Relaxed surfaces of GaZn3Ir4 (Im-3m)

Miller indices refer to the conventional cell with roughly a = 6.0 Å. A slab's termination, or an adsorbate's site, needn't be the most stable one. Unless it was free, the lattice is the bulk crystal's, which may come from another functional.

A (110) slab with H added as an adsorbate (Ga2HIr8Zn6), relaxed in r2SCAN with the first 8 atoms held:
17
Lattice="5.2053 0 0 -1.7351 4.9076 0 0 0 20.6951" pbc="T T F"
Zn 3.387 1.285 5.784
Zn 0.083 3.622 5.784
Ir 0.811 1.147 6.007
Ir 2.659 3.761 6.007
Ga 0 0 8.035
Ir 2.603 0 8.035
Ir -0.868 2.454 8.035
Zn 1.735 2.454 8.035
Zn 0.039 3.687 10.069
Ir 0.85 1.213 10.159
Zn 3.453 1.199 10.175
Ir 2.636 3.677 10.156
Ir -0.785 2.569 12.132
Ir 0.804 4.793 12.286
Ga 1.858 2.381 12.375
Zn 5.124 0.077 12.456
H 0.868 4.871 13.868

A (110) slab with H added as an adsorbate (Ga2HIr8Zn6), relaxed in r2SCAN with the first 8 atoms held:
17
Lattice="5.2053 0 0 -1.7351 4.9076 0 0 0 20.6951" pbc="T T F"
Zn 0 0 5.78
Ga 1.735 2.454 5.832
Ir 2.603 0 5.979
Ir -0.868 2.454 5.979
Ir 0.868 1.227 8.035
Zn 3.47 1.227 8.035
Zn 0 3.681 8.035
Ir 2.603 3.681 8.035
Ga 0 0 10.139
Ir 2.603 0 10.142
Ir -0.868 2.454 10.142
Zn 1.735 2.454 10.107
Ir 0.88 1.245 12.191
Ir 2.59 3.663 12.191
Zn 3.454 1.238 12.404
Zn 0.016 3.669 12.404
H 0 0 13.147

A (110) slab with H added as an adsorbate (Ga2HIr8Zn6), relaxed in r2SCAN with the first 8 atoms held:
17
Lattice="5.2053 0 0 -1.7351 4.9076 0 0 0 20.6951" pbc="T T F"
Zn 3.387 1.285 5.784
Zn 0.083 3.622 5.784
Ir 0.811 1.147 6.007
Ir 2.659 3.761 6.007
Ga 0 0 8.035
Ir 2.603 0 8.035
Ir -0.868 2.454 8.035
Zn 1.735 2.454 8.035
Ir 0.856 1.215 10.129
Zn 3.458 1.235 10.138
Zn 0.008 3.675 10.139
Ir 2.61 3.695 10.129
Ir -0.849 2.463 12.227
Ir 0.865 4.887 12.227
Ga 1.786 2.418 12.346
Zn 5.159 0.033 12.395
H -0.237 3.848 13.206

A (110) slab with OH added as an adsorbate (Ga2HIr8OZn6), relaxed in r2SCAN with the first 8 atoms held:
18
Lattice="5.2053 0 0 -1.7351 4.9076 0 0 0 20.6951" pbc="T T F"
Zn 0 0 5.78
Ga 1.735 2.454 5.832
Ir 2.603 0 5.979
Ir -0.868 2.454 5.979
Ir 0.868 1.227 8.035
Zn 3.47 1.227 8.035
Zn 0 3.681 8.035
Ir 2.603 3.681 8.035
Ga 5.151 0.021 10.044
Zn 1.704 2.494 10.12
Ir 2.559 0.032 10.226
Ir 4.296 2.5 10.191
Ir 0.736 1.185 12.069
Ir 2.717 3.736 12.132
Zn 3.348 1.322 12.507
Zn 0.044 3.618 12.504
O 1.434 4.582 13.754
H 1.816 4.39 14.617

A (110) slab with OH added as an adsorbate (Ga2HIr8OZn6), relaxed in r2SCAN with the first 8 atoms held:
18
Lattice="5.2053 0 0 -1.7351 4.9076 0 0 0 20.6951" pbc="T T F"
Zn 3.387 1.285 5.784
Zn 0.083 3.622 5.784
Ir 0.811 1.147 6.007
Ir 2.659 3.761 6.007
Ga 0 0 8.035
Ir 2.603 0 8.035
Ir -0.868 2.454 8.035
Zn 1.735 2.454 8.035
Ir 0.891 1.179 10.144
Zn 3.488 1.203 10.102
Zn 0.044 3.661 10.101
Ir 2.633 3.659 10.225
Ir -0.764 2.4 12.115
Ir 2.53 0.067 12.163
Ga 1.77 2.427 12.435
Zn -1.714 4.881 12.472
O 2.051 3.95 13.766
H 1.652 4.031 14.639

A (110) slab with OH added as an adsorbate (Ga2HIr8OZn6), relaxed in r2SCAN with the first 8 atoms held:
18
Lattice="5.2053 0 0 -1.7351 4.9076 0 0 0 20.6951" pbc="T T F"
Zn 3.387 1.285 5.784
Zn 0.083 3.622 5.784
Ir 0.811 1.147 6.007
Ir 2.659 3.761 6.007
Ga 0 0 8.035
Ir 2.603 0 8.035
Ir -0.868 2.454 8.035
Zn 1.735 2.454 8.035
Zn 3.464 1.173 10.091
Ir 0.866 1.182 10.153
Zn 0.083 3.698 10.16
Ir 2.679 3.659 10.175
Ir 4.283 2.412 12.101
Ir 2.621 0.158 12.266
Ga 1.622 2.503 12.286
Zn -1.63 4.873 12.557
O 2.147 4.705 13.973
H 3.797 0.558 14.56

A (110) slab with OH added as an adsorbate (Ga2HIr8OZn6), relaxed in r2SCAN with the first 8 atoms held:
18
Lattice="5.2053 0 0 -1.7351 4.9076 0 0 0 20.6951" pbc="T T F"
Zn 3.387 1.285 5.784
Zn 0.083 3.622 5.784
Ir 0.811 1.147 6.007
Ir 2.659 3.761 6.007
Ga 0 0 8.035
Ir 2.603 0 8.035
Ir -0.868 2.454 8.035
Zn 1.735 2.454 8.035
Ir 0.845 1.219 10.133
Zn -0.005 3.66 10.14
Ir 2.62 3.692 10.134
Zn 3.473 1.253 10.154
Ir 0.853 4.898 12.168
Ga 1.75 2.444 12.268
Ir -0.854 2.487 12.341
Zn 5.184 0.019 12.36
O 4.294 2.453 14.318
H -0.313 3.129 14.657
